Relaxed crystal structures

Cs2LiCoF6 (P-3m1), relaxed in r2SCAN+U:
{"group": "P-3m1", "cell": {"a": 6.19, "c": 4.957}, "sites": [["Cs", "2d", "1/3", "2/3", 0.2357], ["Li", "1a", 0, 0, 0], ["Co", "1b", 0, 0, 0.5], ["F", "6i", 0.1371, 0.8629, 0.7259]]}

Cs2KCoF6 (Fm-3m), no spin, relaxed in r2SCAN+U:
{"group": "Fm-3m", "cell": {"a": 8.876}, "sites": [["Cs", "8c", 0.25, 0.25, 0.25], ["K", "4b", 0.5, 0.5, 0.5], ["Co", "4a", 0, 0, 0], ["F", "24e", 0.2092, 0, 0]]}

Rb2LiCoF6 (P-3m1), relaxed in r2SCAN+U:
{"group": "P-3m1", "cell": {"a": 5.856, "c": 4.888}, "sites": [["Rb", "2d", "1/3", "2/3", 0.2428], ["Li", "1a", 0, 0, 0], ["Co", "1b", 0, 0, 0.5], ["F", "6i", 0.145, 0.855, 0.7279]]}

LiTl2CoF6 (P-3m1), relaxed in r2SCAN+U:
{"group": "P-3m1", "cell": {"a": 5.86, "c": 4.932}, "sites": [["Tl", "2d", "1/3", "2/3", 0.2513], ["Li", "1a", 0, 0, 0], ["Co", "1b", 0, 0, 0.5], ["F", "6i", 0.1449, 0.8551, 0.7256]]}

K2LiCoF6 (P-3m1), relaxed in r2SCAN+U:
{"group": "P-3m1", "cell": {"a": 5.621, "c": 4.845}, "sites": [["K", "2d", "1/3", "2/3", 0.2544], ["Li", "1a", 0, 0, 0], ["Co", "1b", 0, 0, 0.5], ["F", "6i", 0.151, 0.849, 0.7289]]}

Na2LiCoF6 (C2/m), relaxed in r2SCAN+U:
{"group": "C2/m", "cell": {"a": 9.221, "b": 5.452, "c": 5.38, "beta": 124.83}, "sites": [["Na", "4i", 0.251, 0, 0.7768], ["Li", "2a", 0, 0, 0], ["Co", "2d", 0, 0.5, 0.5], ["F", "4i", 0.2632, 0, 0.3667], ["F", "8j", 0.0547, 0.2528, 0.8004]]}

Na2LiCoF6 (R-3), no spin, relaxed in r2SCAN+U:
{"group": "R-3", "cell": {"a": 5.327, "c": 12.878}, "sites": [["Na", "6c", 0, 0, 0.246], ["Li", "3b", 0, 0, 0.5], ["Co", "3a", 0, 0, 0], ["F", "18f", 0.2313, 0.3161, 0.0815]]}

NaLi2CoF6 (P1), relaxed in r2SCAN+U:
{"group": "P1", "cell": {"a": 5.196, "b": 5.211, "c": 5.41, "alpha": 118.54, "beta": 90.4, "gamma": 119.68}, "sites": [["Na", "1a", 0, 0, 0], ["Li", "1a", 0.4698, 0.9636, 0.4691], ["Li", "1a", 0.774, 0.5535, 0.3355], ["Co", "1a", 0.28, 0.5628, 0.8501], ["F", "1a", 0.0682, 0.4992, 0.135], ["F", "1a", 0.1714, 0.0829, 0.6249], ["F", "1a", 0.4332, 0.0558, 0.1273], ["F", "1a", 0.5342, 0.7058, 0.6222], ["F", "1a", 0.6223, 0.6855, 0.1169], ["F", "1a", 0.9143, 0.4371, 0.6277]]}

LiAg2CoF6 (C2/m), relaxed in r2SCAN+U:
{"group": "C2/m", "cell": {"a": 7.597, "b": 7.973, "c": 5.403, "beta": 134.6}, "sites": [["Li", "2a", 0, 0, 0], ["Ag", "4h", 0, 0.2526, 0.5], ["Co", "2b", 0, 0.5, 0], ["F", "4g", 0, 0.2555, 0], ["F", "4i", 0.2041, 0, 0.888], ["F", "4i", 0.3083, 0, 0.5071]]}

LiAg2CoF6 (I4/m), no spin, relaxed in r2SCAN+U:
{"group": "I4/m", "cell": {"a": 5.368, "c": 7.814}, "sites": [["Ag", "4d", 0, 0.5, 0.25], ["Li", "2b", 0, 0, 0.5], ["Co", "2a", 0, 0, 0], ["F", "4e", 0, 0, 0.2363], ["F", "8h", 0.2837, 0.1938, 0]]}

LiAg2CoF6 (P-1), relaxed in r2SCAN+U:
{"group": "P-1", "cell": {"a": 5.073, "b": 5.088, "c": 5.628, "alpha": 103.9, "beta": 110.06, "gamma": 93.28}, "sites": [["Li", "1a", 0, 0, 0], ["Ag", "2i", 0.3545, 0.8584, 0.6265], ["Co", "1c", 0, 0.5, 0], ["F", "2i", 0.0568, 0.1928, 0.7492], ["F", "2i", 0.2317, 0.3567, 0.2672], ["F", "2i", 0.2965, 0.7692, 0.0163]]}

Cs2KCoF6 (Fm-3m), relaxed in r2SCAN:
{"group": "Fm-3m", "cell": {"a": 8.872}, "sites": [["Cs", "8c", 0.25, 0.25, 0.25], ["K", "4b", 0.5, 0.5, 0.5], ["Co", "4a", 0, 0, 0], ["F", "24e", 0.209, 0, 0]]}
